Relaxed crystal structures

Fe2Ti2O7 (C2/m), relaxed in HSE06:
{"group": "C2/m", "cell": {"a": 6.222, "b": 8.576, "c": 5.114, "beta": 101.13}, "sites": [["Fe", "4g", 0, 0.3135, 0], ["Ti", "4i", 0.2534, 0, 0.3912], ["O", "2c", 0, 0, 0.5], ["O", "4i", 0.4362, 0, 0.737], ["O", "8j", 0.224, 0.1782, 0.1946]]}
